Relaxed structures: In3Ti on amorphous SiO2

The learned potential PET-MAD made the oxide and the electrode by melting and quenching. DFT then relaxed the atoms toward forces of 0.1 eV/Å.

A periodic stack of oxide and electrode (In38O68Si34Ti13), relaxed in r2SCAN:
153
Lattice="10.5 0 0 0 10.5 0 0 0 26.4231" pbc="T T T"
O 1.938 3.996 0.035
Si 5.483 1.86 0.141
Si 2.337 8.1 0.228
O 6.623 8.47 0.303
O 1.857 6.551 0.352
O 9.103 9.619 0.439
O 4.059 2.53 0.459
Si 5.154 9.217 0.456
O 8.386 3.977 0.674
Si 2.866 3.351 1.17
Si 8.008 8.696 1.165
O 6.553 2.166 1.306
O 1.932 9.061 1.475
O 8.811 7.368 1.709
Si 7.899 2.887 1.847
O 1.855 2.397 1.988
O 4.804 9.362 2.02
O 9 1.731 2.215
O 3.508 4.426 2.214
O 7.471 9.442 2.486
Si 1.672 9.647 2.99
O 0.092 10.144 2.991
Si 5.968 9.538 3.09
O 7.502 3.553 3.288
Si 9.108 6.986 3.254
O 2.45 0.485 3.545
Si 9.669 0.92 3.486
Si 1.823 2.01 3.563
O 10.307 5.912 3.709
O 5.935 0.482 3.785
Si 3.626 4.409 3.841
O 2.265 8.435 3.917
O 7.732 6.482 3.95
O 0.298 1.925 4.129
O 5.739 8.324 4.098
O 2.634 3.192 4.345
O 5.111 3.989 4.301
O 9.739 8.095 4.335
O 3.305 5.914 4.389
O 8.504 0.537 4.588
Si 6.626 3.581 4.672
Si 2.824 7.354 5
Si 6.928 0.64 5.068
Si 10.442 6.813 5.136
O 6.688 2.175 5.518
Si 7.703 6.196 5.568
O 7.205 4.673 5.718
Si 5.664 8.399 5.704
O 1.407 6.984 5.795
O 4.047 8.013 5.916
O 6.359 9.9 6.049
O 9.247 6.32 6.153
O 6.66 7.238 6.272
In 3.357 3.128 8.073
In 2.898 0.309 8.504
In 9.287 9.172 8.529
In 0.128 1.395 8.62
In 1.913 8.181 9.396
In 5.816 2.215 9.497
In 2.154 5.311 9.586
In 5.703 9.719 9.566
In 7.072 5.073 9.838
In 4.823 7.043 9.77
In 10.066 6.471 9.871
In 9.59 3.571 10.151
In 8.117 0.854 10.517
Ti 4.428 4.232 10.879
In 2.053 2.286 11.019
In 7.951 8.178 11.145
In 0.273 10.137 11.272
In 3.193 9.801 11.405
Ti 6.819 3.268 12.179
In 4.718 1.503 12.346
Ti 8.797 5.596 12.255
Ti 6.055 6.177 12.333
Ti 3.352 6.718 12.303
Ti 1.113 4.826 12.355
Ti 5.559 8.951 12.632
Ti 0.327 7.362 12.765
In 9.58 2.785 13.105
In 7.865 0.292 13.513
Ti 4.226 4.36 13.54
Ti 7.894 7.64 14.096
In 2.755 8.808 14.245
In 0.31 0.167 14.405
Ti 9.97 5.312 14.598
Ti 4.959 7.034 14.625
In 7.016 5 14.69
Ti 2.128 5.976 14.688
In 1.567 3.148 14.786
In 5.948 2.074 15.092
In 3.336 0.894 15.371
In 5.985 9.606 15.627
In 0.075 7.821 15.812
In 8.758 2.773 16.147
In 3.963 4.678 16.542
In 8.779 10.151 16.563
In 3.263 7.593 17.036
In 6.316 6.96 17.151
In 1.077 4.935 17.304
In 8.816 5.791 17.277
In 0.726 1.988 17.523
In 1.657 9.798 17.491
In 6.404 3.822 17.606
O 3.414 10.327 20.296
O 3.426 2.678 20.468
O 4.725 5.176 20.486
O 7.936 1.04 20.588
O 5.088 7.929 20.627
O 10.042 9.739 20.751
O 5.896 2.888 21.032
Si 4.6 9.45 21.04
O 5.701 0.16 21.093
Si 3.041 1.234 21.103
Si 4.486 3.707 21.181
O 1.434 1.179 21.258
Si 6.598 1.493 21.411
Si 5.006 6.484 21.447
Si 8.695 10.392 21.452
Si 0.467 0.053 21.868
O 7.635 9.341 22.111
O 6.312 6.027 22.378
O 3.728 6.548 22.462
O 4.041 9.177 22.541
O 9.63 0.681 22.578
O 3.807 1.225 22.567
O 3.953 4.005 22.707
O 7.146 1.729 22.932
O 1.259 9.634 22.924
Si 4.201 10.45 23.524
Si 3.664 5.368 23.585
Si 7.035 9.23 23.64
O 5.786 10.284 23.944
Si 6.381 6.23 24.039
O 6.376 7.84 24.056
Si 7.49 2.217 24.435
O 8.489 3.491 24.442
O 2.243 5.428 24.363
O 8.42 9.362 24.454
Si 1.517 9.883 24.507
O 4.963 5.603 24.574
O 3.028 0.008 24.657
O 7.613 5.74 25.014
O 0.259 0.218 25.114
O 6.066 2.488 25.178
O 1.529 8.501 25.305
O 8.283 1.189 25.407
Si 9.201 10.375 25.437
Si 8.71 4.625 25.591
O 10.255 5.214 25.575
Si 1.394 5.336 25.771
O 3.936 8.311 26.306
O 5.274 0.258 26.401

A periodic stack of oxide and electrode (In38O68Si34Ti13), relaxed in r2SCAN:
153
Lattice="10.5 0 0 0 10.5 0 0 0 27.3337" pbc="T T T"
O 1.051 6.976 0.099
O 3.274 1.125 0.252
O 2.292 4.67 0.757
O 4.913 9.662 0.991
Si 6.304 8.865 1.143
O 9.649 8.637 1.21
Si 0.134 7.363 1.392
Si 3.871 0.292 1.477
O 7.448 9.938 1.512
O 9.796 5.993 1.649
O 9.676 0.673 2.107
O 1.297 2.424 2.069
O 2.609 9.973 2.089
Si 2.047 3.887 2.181
Si 8.914 9.745 2.159
O 6.136 7.708 2.303
O 4.596 1.391 2.425
O 9.497 3.396 2.553
Si 10.354 2.004 2.744
O 1.056 7.841 2.651
Si 9.981 4.924 2.862
O 3.427 3.645 2.982
O 3.578 7.649 3.005
O 1.09 4.812 3.113
Si 2.342 8.71 3.064
Si 5.066 8.034 3.472
Si 4.171 2.363 3.639
O 8.677 9.166 3.667
O 5.182 9.674 3.77
O 9.254 5.657 4.072
O 0.09 1.559 4.303
O 5.411 2.97 4.502
O 2.216 9.389 4.532
O 3.229 1.483 4.622
O 8.146 2.986 4.791
O 6.866 5.241 5.132
O 5.324 7.715 5.069
Si 6.676 3.601 5.243
Si 8.432 9.06 5.274
Si 2.797 0.136 5.41
Si 8.385 5.853 5.404
Si 5.438 9.356 5.372
O 8.44 7.469 5.722
Si 10.457 0.925 5.792
O 6.975 9.671 5.779
O 9.568 10.054 5.9
O 4.182 10.065 6.151
O 1.488 0.586 6.303
Si 8.642 3.215 6.379
O 9.08 4.811 6.499
O 9.752 2.088 6.734
O 7.025 3.18 6.833
In 0.759 7.322 8.015
In 4.837 1.192 9.173
In 2.045 10.232 9.153
In 7.863 6.552 9.851
In 1.171 4.982 9.978
In 8.931 3.748 10.256
In 9.954 8.894 10.321
In 5.811 8.698 10.381
In 2.583 7.607 10.502
In 7.576 0.429 10.605
In 2.633 2.606 10.57
In 5.045 5.742 10.886
In 0.131 1.009 11.203
In 5.858 2.942 11.491
Ti 10.058 6.63 11.849
In 3.447 10.406 11.768
Ti 0.32 3.689 12.597
In 2.186 5.806 12.812
In 7.302 7.547 12.84
Ti 8.449 1.962 12.86
In 8.087 4.771 12.908
Ti 4.335 7.95 12.88
Ti 1.39 8.677 13.092
Ti 9.394 9.515 13.277
In 6.201 10.414 13.426
In 3.379 2.472 13.567
In 4.974 5.336 14.015
Ti 0.59 1.258 14.058
Ti 6.278 2.818 14.525
Ti 10.175 6.67 14.507
Ti 3.479 9.98 14.657
Ti 9.226 3.474 15.064
In 1.517 4.163 15.321
In 2.612 7.298 15.33
Ti 5.497 8.023 15.358
In 8.554 0.764 15.524
Ti 0.677 9.457 15.579
In 7.379 5.652 15.799
In 8.464 8.395 16.071
In 5.481 0.63 16.373
In 2.438 1.182 16.708
In 4.137 3.445 16.668
In 7.203 3.034 17.3
In 10.378 2.105 17.377
In 9.995 5.046 17.352
In 4.65 6.098 17.383
In 3.268 9.024 17.695
In 0.617 7.501 17.77
In 6.25 8.793 18.05
In 9.715 9.977 18.411
In 7.186 0.824 19.031
O 10.396 3.988 20.198
O 2.202 2.91 20.972
O 4.671 1.691 21.2
O 5.799 6.438 21.173
Si 0.613 2.918 21.261
O 0.061 1.393 21.375
O 8.294 5.052 21.412
O 10.28 9.121 21.431
Si 9.909 4.947 21.47
Si 3.632 2.902 21.694
O 4.327 4.339 21.71
O 10.467 6.455 21.77
Si 7.245 6.18 21.936
O 8.109 7.547 22.016
Si 9.711 7.815 22.24
Si 10.42 0.042 22.261
Si 4.998 5.632 22.398
O 0.141 3.897 22.517
Si 4.589 1.038 22.715
O 3.869 10.095 22.849
O 9.034 0.047 23.141
O 3.521 2.228 23.194
O 6.436 5.501 23.224
O 1.24 10.398 23.19
O 3.868 6.287 23.328
O 5.961 1.127 23.562
O 9.842 8.207 23.839
Si 2.599 9.856 23.866
O 2.503 8.291 24.258
Si 8.888 9.443 24.359
O 7.445 8.741 24.59
O 10.082 2.379 24.651
Si 3.542 7.118 24.689
O 4.939 7.815 25.144
O 2.916 0.191 25.2
Si 6.051 1.249 25.193
O 7.521 1.818 25.607
Si 6.192 8.712 25.623
O 9.295 10.378 25.642
Si 9.128 1.518 25.711
O 4.76 2.103 25.698
O 2.048 2.57 25.838
O 2.876 6.132 25.811
O 5.807 10.272 25.798
Si 0.499 3.025 25.888
Si 3.258 1.524 26.043
O 0.612 4.64 26.099
Si 1.72 5.6 26.854
O 9.975 2.223 26.961
O 6.643 8.146 27.07

A periodic stack of oxide and electrode (In38O68Si34Ti13), relaxed in r2SCAN:
153
Lattice="10.5 0 0 0 10.5 0 0 0 27.6903" pbc="T T T"
Si 2.69 5.229 0.14
Si 1.235 9.437 0.368
O 0.313 1.995 0.561
Si 0.002 6.517 0.604
O 1.167 5.385 0.705
O 0.649 7.986 0.71
O 6.27 8.345 1.027
O 3.569 4.368 1.224
Si 3.699 2.733 1.321
O 9.339 6.456 1.714
O 1.273 10.348 1.708
Si 0.973 1.433 1.952
O 5.004 2.135 2.073
O 2.387 2.205 2.123
O 6.872 0.173 2.384
Si 6.563 9.049 2.435
Si 6.033 1.402 3.094
O 7.834 8.22 3.104
O 5.069 8.96 3.113
O 10.46 1.632 3.208
Si 8.957 7.011 3.176
O 6.883 2.59 3.798
O 10.401 7.352 3.9
O 8.402 5.729 3.992
O 2.829 0.046 4.277
Si 4.333 9.853 4.253
O 5.295 0.659 4.351
O 10.161 3.716 4.747
Si 10.133 2.078 4.753
O 4.261 4.633 5.098
Si 9.121 4.902 5.193
O 1.894 5.717 5.207
Si 0.66 6.803 5.248
O 8.634 1.742 5.401
Si 7.283 2.75 5.379
O 4.194 8.755 5.426
O 0.824 1.343 5.614
Si 2.352 0.773 5.692
O 1.348 8.138 5.846
O 3.34 2.038 5.946
O 7.881 4.165 5.911
Si 4.324 3.317 6.135
Si 3.245 5.511 6.124
O 9.975 5.999 6.052
O 5.857 2.715 6.227
Si 2.87 8.476 6.335
O 2.56 10.062 6.829
O 3.383 6.976 6.882
O 3.508 4.293 7.255
In 6.124 9.264 9.189
In 1.451 10.077 9.64
In 10.365 7.63 9.734
In 2.658 3.027 9.892
In 10.335 1.907 10.051
In 5.261 6.528 10.192
In 4.277 0.815 10.538
In 2.046 5.954 10.515
In 9.075 4.255 10.85
In 7.839 7.579 11.26
In 8.685 0.044 11.52
In 6.714 2.388 11.549
In 3.489 8.638 11.505
In 4.401 4.541 12.096
In 1.786 1.211 12.333
In 0.491 8.812 12.448
Ti 6.052 9.903 12.371
Ti 1.686 4.026 12.739
Ti 7.136 5.19 12.7
Ti 10.003 6.133 12.806
Ti 2.244 6.647 13.276
Ti 4.455 1.89 13.505
In 9.579 3.266 13.692
In 5.248 7.178 13.669
Ti 8.117 8.663 14.014
In 7.487 1.137 14.232
Ti 10.287 0.31 14.345
Ti 2.658 9.918 14.378
Ti 3.577 4.547 14.917
Ti 1.694 2.317 14.961
Ti 0.959 5.095 15.101
Ti 0.159 8.033 15.155
In 5.487 9.717 15.24
In 6.347 3.613 15.316
In 8.591 5.972 15.27
In 2.879 7.27 15.927
In 4.075 1.664 16.35
In 5.839 6.27 16.631
In 8.809 9.83 16.631
In 9.847 2.483 16.69
In 1.218 10.491 16.813
In 6.955 1.43 17.438
In 2.05 3.75 17.448
In 8.046 4.272 17.945
In 0.746 6.421 17.883
In 3.579 9.271 17.928
In 6.382 8.894 17.978
In 8.575 7.126 18.114
In 3.553 6.109 18.626
In 5.164 3.617 18.708
In 2.817 1.498 19.169
O 7.789 1.257 20.456
O 10.165 2.475 20.806
O 10.303 10.303 20.973
Si 9.331 1.112 21.127
O 0.345 7.587 21.237
O 0.912 4.83 21.513
Si 7.097 1.159 21.985
Si 0.09 3.488 21.996
Si 0.084 9.028 21.986
O 6.142 10.338 21.967
Si 0.906 6.341 22.156
O 8.631 1.108 22.615
O 2.378 6.799 22.687
O 9.278 4.054 22.8
O 9.189 8.918 22.791
O 6.284 2.235 22.922
O 1.417 9.214 22.946
O 4.121 8.775 23.011
O 0.874 2.549 23.084
Si 5.468 9.626 23.284
O 10.408 6.299 23.441
Si 2.647 8.223 23.446
O 6.707 8.72 23.851
Si 9.665 5.002 24.068
Si 8.303 9.016 24.122
O 5.05 0.358 24.27
Si 5.665 1.87 24.404
Si 0.785 2.7 24.707
O 8.367 5.421 24.924
O 8.425 10.439 24.858
O 4.609 2.956 24.955
O 0.293 4.23 24.954
O 2.624 7.989 25.06
O 8.925 7.969 25.155
O 2.2 2.23 25.299
O 6.765 1.788 25.585
O 10.246 1.815 25.551
Si 8.5 6.663 25.966
Si 7.616 0.531 26.12
Si 3.413 2.957 26.051
O 4.882 8.227 26.343
O 2.878 4.436 26.423
Si 3.312 8.029 26.537
O 7.132 7.018 26.723
O 6.792 9.797 26.707
O 9.739 6.282 26.905
Si 10.145 1.17 27.023
O 0.289 10.185 26.984
Si 6.279 8.34 27.118
O 8.564 1.06 27.308
O 2.697 9.257 27.395
O 3.77 2.211 27.457
O 3.172 6.717 27.472

A periodic stack of oxide and electrode (In38O68Si34Ti13), relaxed in r2SCAN:
153
Lattice="10.5 0 0 0 10.5 0 0 0 26.7108" pbc="T T T"
Si 7.291 3.761 0.317
O 6.022 4.762 0.27
Si 4.481 5.174 0.559
O 2.603 1.799 0.817
O 0.044 2.558 0.786
O 8.658 4.493 0.778
O 8.538 9.27 1.131
O 7.066 2.55 1.376
O 0.663 5.079 1.355
O 4.332 6.567 1.379
Si 3.324 7.831 1.384
Si 10.01 3.939 1.465
O 3.852 4.031 1.504
Si 3.46 2.546 1.96
O 1.888 7.366 1.966
O 9.729 7.14 2.085
O 4.797 1.67 2.188
Si 0.653 6.396 2.308
O 3.946 9.005 2.298
Si 9.052 8.545 2.484
Si 6.285 2.056 2.706
O 9.721 3.752 3.058
O 2.495 2.695 3.247
O 10.206 9.306 3.329
O 7.74 8.447 3.423
O 7.135 0.876 3.474
O 6.08 3.221 3.833
O 0.654 5.844 3.847
O 6.982 5.93 3.812
O 0.359 1.185 3.944
Si 4.213 9.169 3.867
O 4.64 0.17 4.309
Si 6.797 7.495 4.299
O 5.302 8.07 4.339
Si 1.52 2.213 4.428
Si 10.318 4.541 4.359
Si 10.353 10.291 4.599
O 2.801 9.035 4.654
Si 7.565 0.7 5.062
O 0.823 3.511 5.112
O 9.088 4.989 5.317
Si 7.575 5.551 5.318
O 8.915 10.409 5.285
O 2.399 1.319 5.443
Si 6.299 3.068 5.441
O 7.67 2.212 5.647
Si 2.415 10.204 5.739
O 7.396 7.117 5.811
O 0.825 9.857 5.85
Si 4.942 0.548 5.883
O 6.452 10.447 6.001
O 5.073 2.173 6.053
O 6.562 4.526 6.075
O 3.764 10.259 6.718
In 9.991 8.005 8.68
In 2.261 7.042 8.928
In 1.668 1.365 9.179
In 9.938 3.41 9.236
In 6.805 7.985 9.229
In 4.397 2.364 9.449
In 6.716 0.281 9.578
In 4.002 9.381 9.943
In 4.805 5.995 10.021
In 9.658 0.4 10.174
In 2.12 4.195 10.31
In 8.156 5.622 10.275
In 7.022 3.064 10.772
In 1.402 9.121 11.07
In 0.431 6.224 11.229
Ti 8.922 8.285 11.55
Ti 2.141 1.801 12.003
In 4.964 1.056 12.112
Ti 4.308 3.894 12.108
In 6.014 8.725 12.153
In 9.802 2.735 12.331
Ti 7.763 0.475 12.409
In 3.223 6.721 12.652
In 6.427 5.817 12.827
Ti 10.343 10.294 13.105
Ti 1.857 4.211 13.47
In 9.262 5.567 13.541
In 2.89 9.908 13.739
Ti 6.553 2.967 13.848
Ti 0.59 7.822 13.875
Ti 8.244 8.765 14.104
Ti 3.798 2.298 14.427
Ti 5.888 0.199 14.694
In 1.055 1.764 14.783
Ti 4.381 4.865 14.792
In 8.558 1.184 14.962
In 5.344 7.758 15.139
In 1.399 5.893 15.845
In 7.006 5.253 15.996
In 10.389 9.654 16.147
In 9.722 3.868 16.258
In 9.131 7.013 16.284
In 2.524 8.487 16.269
Ti 2.427 3.422 16.557
In 5.433 2.8 16.654
In 3.548 0.656 16.891
In 7.317 9.421 16.936
In 4.167 6.021 17.445
In 7.852 1.851 17.732
In 0.555 1.408 17.752
In 4.75 8.833 18.3
O 4.668 3.675 19.853
O 2.381 1.935 20.88
O 7.234 2.986 20.868
O 10.077 2.958 20.911
Si 3.463 3.213 20.921
O 2.154 4.243 21.045
Si 5.802 3.763 21.094
O 8.728 0.768 21.301
O 10.165 8.864 21.34
Si 1.149 2.959 21.405
Si 8.63 2.383 21.504
O 6.146 5.295 21.523
O 8.375 6.697 21.669
O 4.641 3.127 22.11
Si 9.48 10.138 22.17
Si 9.354 7.802 22.318
Si 7.118 6.106 22.535
O 1.021 2.76 23.005
O 8.52 9.082 22.998
O 8.475 2.652 23.088
O 10.476 0.338 23.238
O 6.479 7.389 23.284
O 10.238 7.046 23.444
O 1.964 4.996 23.747
O 7.622 5.084 23.674
Si 0.973 3.81 24.212
Si 8.405 3.79 24.233
O 3.111 7.262 24.24
O 4.825 9.259 24.376
O 9.937 4.21 24.549
Si 6.152 8.274 24.599
O 0.909 8.949 24.791
Si 0.243 10.418 24.787
Si 2.498 5.938 24.928
Si 0.169 7.515 24.946
Si 3.971 8.172 25.253
O 7.611 3.224 25.521
O 7.207 9.084 25.469
O 1.192 0.897 25.598
O 1.643 3.35 25.597
O 5.333 7.306 25.64
O 9.37 10.393 25.631
O 1.137 6.456 25.673
O 3.564 5.272 25.932
O 9.37 7.728 25.874
Si 8.604 9.114 26.239
Si 1.343 2.137 26.604
O 3.166 8.488 26.613

A periodic stack of oxide and electrode (In38O68Si34Ti13), relaxed in r2SCAN:
153
Lattice="10.5 0 0 0 10.5 0 0 0 26.8429" pbc="T T T"
Si 1.597 0.332 0.024
O 6.574 4.332 0.279
Si 1.581 6.021 0.419
O 2.224 1.741 0.633
Si 1.281 3.08 0.792
O 5.507 7.941 0.883
O 8.295 9.531 0.883
O 1.803 4.567 1.119
O 1.754 9.676 1.142
O 1.119 7.123 1.525
Si 6.476 5.051 1.704
O 7.713 6.17 1.847
O 4.98 5.644 1.925
O 0.196 2.827 1.986
Si 4.814 7.26 2.162
Si 1.845 8.428 2.177
O 7.231 0.754 2.395
O 3.359 7.905 2.432
Si 8.361 10.039 2.387
O 9.841 0.111 2.738
O 7.066 4.245 3.039
O 9.728 4.945 3.3
Si 8.202 5.454 3.258
Si 0.014 3.536 3.433
O 5.682 7.543 3.467
O 8.056 8.843 3.461
O 1.165 8.973 3.57
Si 6.417 1.032 3.743
Si 0.436 10.397 3.928
O 1.632 1.026 4.098
O 5.061 1.87 4.076
O 1.477 3.65 4.166
Si 7.03 7.845 4.272
O 5.987 10.057 4.262
O 9.654 2.603 4.429
O 7.895 6.469 4.478
O 7.481 1.578 4.823
Si 1.832 2.345 5.08
O 10.061 0.124 5.315
Si 4.63 1.715 5.674
Si 9.859 1.699 5.776
O 3.257 2.498 5.796
O 6.438 8.225 5.785
Si 5.884 9.749 5.861
O 4.502 0.12 6.154
O 0.797 2.199 6.332
Si 7.242 1.567 6.426
O 5.826 2.361 6.623
O 6.968 0.015 6.819
O 8.722 1.987 6.924
In 9.737 9.154 8.879
In 6.987 8.32 9.024
In 2.57 4.627 9.292
In 1.435 7.362 9.495
In 4.351 7.048 9.556
In 4.324 2.507 9.932
In 1.71 10.333 10.23
In 6.159 4.944 10.431
In 4.701 10.276 10.498
In 7.344 2.329 10.807
In 8.773 7.123 11.149
In 7.938 10.158 11.377
In 10.361 1.522 11.654
In 9.367 4.244 11.8
Ti 5.889 8.059 11.837
Ti 3.175 8.238 11.911
In 1.51 5.714 12.025
In 2.639 2.953 12.37
In 0.22 8.814 12.514
Ti 4.229 5.631 12.71
In 5.6 2.831 13.185
In 7.036 5.854 13.203
In 2.606 10.495 13.558
In 5.765 10.389 13.686
Ti 7.954 8.444 13.789
Ti 9.926 6.198 13.956
In 8.927 0.625 14.435
Ti 5.114 7.62 14.443
In 0.541 2.621 14.544
In 2.207 7.461 14.469
In 8.233 3.786 14.879
Ti 2.387 4.709 14.957
Ti 3.404 2.205 15.286
In 5.316 4.823 15.553
In 10.106 8.485 15.827
Ti 6.484 1.815 15.917
Ti 7.883 6.64 15.873
Ti 7.321 9.484 16.341
In 1.364 0.323 16.646
In 4.556 10.293 16.55
In 10.267 5.202 16.682
In 9.283 1.938 17.267
Ti 1.624 3.152 17.32
In 2.683 8.241 17.293
In 5.563 7.238 17.506
In 4.586 2.932 17.801
Ti 7.382 4.302 17.83
In 3.2 5.463 17.836
In 8.352 7.618 18.498
In 6.787 0.819 18.608
Si 1.038 4.145 19.647
O 7.815 4.62 19.57
O 1.757 5.669 20.038
O 1.875 2.765 20.189
In 6.622 9.023 20.387
O 10.181 4.041 20.615
Si 8.702 4.646 20.92
O 2.875 0.36 21.213
O 2.844 8 21.297
Si 1.976 1.745 21.446
O 8.976 6.179 21.403
Si 2.305 6.418 21.394
O 10.03 8.557 21.547
O 0.479 1.002 21.612
O 3.434 5.365 21.922
O 7.827 3.859 22.05
Si 2.757 9.462 22.083
Si 10.462 10.031 22.191
O 1.008 6.462 22.348
Si 10.007 7.069 22.274
O 2.664 2.774 22.605
O 5.206 3.543 22.788
Si 3.662 4.08 22.915
O 1.335 9.533 22.915
O 9.047 10.36 22.881
Si 6.781 3.289 23.15
O 3.81 9.64 23.297
O 7.135 1.694 23.364
O 9.544 6.933 23.819
Si 8.426 0.901 23.933
O 9.631 1.944 24.296
O 3.409 4.844 24.373
O 2.861 7.622 24.541
O 7.042 4.003 24.569
Si 3.325 9.193 24.784
Si 3.593 6.274 25.144
O 8.158 0.054 25.292
O 5.167 6.641 25.329
Si 9.689 6.693 25.412
O 2.285 10.227 25.514
O 7.109 8.267 25.696
O 4.639 9.216 25.71
Si 9.931 2.164 25.868
O 8.595 5.592 25.901
Si 7.74 4.217 25.995
O 0.585 6.096 25.99
O 9.611 8.222 25.977
Si 5.606 7.993 26.124
O 0.606 3.227 26.159
Si 8.334 9.195 26.168
O 8.589 2.888 26.447
O 0.034 0.762 26.52
O 3.06 6.278 26.674

A periodic stack of oxide and electrode (In38O68Si34Ti13), relaxed in r2SCAN:
153
Lattice="10.5 0 0 0 10.5 0 0 0 25.2556" pbc="T T T"
Si 6.841 4.176 0.312
Si 4.096 5.298 0.449
O 9.239 1.938 0.504
O 3.226 3.964 0.827
O 5.601 4.985 0.902
O 5.644 9.161 0.893
Si 4.298 10.101 0.93
Si 0.595 6.465 0.963
O 9.477 6.628 1.024
O 8.227 9.322 0.976
O 0.875 4.875 1.074
O 1.175 2.195 1.317
O 3.646 6.599 1.267
O 3.018 9.179 1.267
O 8.027 4.326 1.415
Si 1.823 3.68 1.585
Si 10.185 1.689 1.794
Si 8.647 5.675 2.04
O 4.395 0.746 2.091
O 1.356 7.323 2.134
Si 2.917 7.786 2.062
O 10.046 0.125 2.313
Si 8.552 9.925 2.438
O 7.602 0.702 2.698
O 7.443 6.512 2.718
O 9.701 2.663 2.992
O 1.937 3.718 3.206
O 9.777 5.39 3.153
O 5.905 2.562 3.432
O 3.697 8.101 3.473
Si 4.711 1.392 3.561
O 8.208 8.841 3.622
O 3.72 5.598 3.938
Si 7.012 1.454 4.001
Si 7.559 7.39 4.069
O 3.339 1.802 4.319
O 5.747 0.49 4.517
Si 4.394 7.023 4.475
Si 9.69 2.681 4.613
Si 2.128 2.857 4.573
Si 9.908 5.628 4.738
O 5.996 7.335 4.651
O 8.274 1.879 4.96
O 0.709 2.137 4.993
O 0.979 6.038 5.035
O 8.692 6.703 5.066
Si 2.557 5.57 5.155
O 9.571 4.141 5.32
O 2.521 4.018 5.667
O 3.441 6.835 5.87
In 2.717 8.72 7.564
In 10.274 8.751 7.817
In 9.259 1.03 8.646
In 9.774 5.835 8.66
In 4.693 10.462 8.726
In 5.782 7.531 8.983
In 4.074 3.618 9.074
In 6.81 4.925 9.167
In 6.589 2.017 9.825
In 2.956 6.786 9.835
In 1.343 2.213 9.912
In 7.571 9.503 9.99
Ti 9.081 3.459 10.223
In 1.988 9.755 10.652
In 10.161 8.063 10.84
Ti 3.982 1.339 11.124
In 0.772 5.046 11.248
Ti 4.782 9.071 11.39
Ti 8.373 5.819 11.572
In 9.125 1.007 11.815
In 5.609 6.449 11.796
In 3.468 4.073 11.898
Ti 6.603 3.726 12.29
Ti 2.647 7.091 12.618
Ti 7.872 8.569 12.748
In 6.235 0.722 12.876
Ti 1.437 2.04 12.874
In 9.3 3.647 13.352
In 0.182 9.728 13.538
In 3.123 10.104 13.489
In 10.211 6.772 13.719
Ti 3.814 2.311 14.223
Ti 1.679 4.587 14.155
Ti 7.505 5.918 14.193
In 4.559 5.173 14.338
In 5.377 8.214 14.281
Ti 8.634 1.016 14.729
Ti 6.513 3.166 15.006
In 2.314 7.245 15.414
In 8.195 8.775 15.648
In 0.985 2.329 15.716
In 6.062 0.454 15.954
In 3.151 0.478 16.495
In 8.896 3.361 16.482
In 0.196 10.111 16.596
In 9.188 6.232 16.694
In 3.858 3.664 16.892
In 6.004 5.92 16.854
In 4.543 8.457 17.195
In 1.307 5.05 17.328
In 1.665 8.095 18.212
O 7.801 9.191 19.461
O 9.666 0.592 19.743
O 2.038 0.904 19.932
O 6.968 6.341 19.928
O 7.211 1.363 20.167
O 4.655 1.625 20.168
Si 8.203 0.086 20.3
Si 7.336 7.873 20.353
O 1.616 4.759 20.474
Si 0.518 0.953 20.568
O 6.128 3.823 20.607
Si 3.311 1.195 20.949
Si 6.009 2.211 20.861
O 0.341 2.467 21.194
Si 6.76 5.222 21.161
O 6.275 8.573 21.427
O 8.481 7.704 21.55
Si 1.564 3.483 21.556
Si 1.874 5.806 21.738
O 3.375 6.359 21.69
O 0.594 10.293 21.67
O 2.851 2.527 21.77
O 8.192 4.781 21.812
O 8.197 10.227 21.917
O 3.654 10.48 21.97
O 0.929 7.061 22.102
O 5.834 6.006 22.253
Si 7.599 8.784 22.434
O 5.862 1.945 22.478
O 1.607 4.556 22.805
Si 4.452 6.626 22.865
O 8.234 1.98 23.323
Si 8.752 4.874 23.337
O 4.287 8.208 23.314
Si 0.557 10.099 23.251
Si 3.55 9.673 23.376
Si 0.127 7.314 23.494
O 9.422 6.29 23.577
O 10.066 8.851 23.591
O 1.981 9.534 23.724
Si 6.729 1.748 23.832
O 9.835 3.74 23.834
O 0.188 1.051 23.867
O 7.268 8.424 23.967
O 4.085 5.69 24.138
Si 9.568 2.177 24.191
O 7.422 4.862 24.24
O 6.737 0.294 24.482
O 4.099 0.078 24.634
O 1.084 7.026 24.78
O 6.345 2.714 25.082
Si 6.967 9.404 25.235
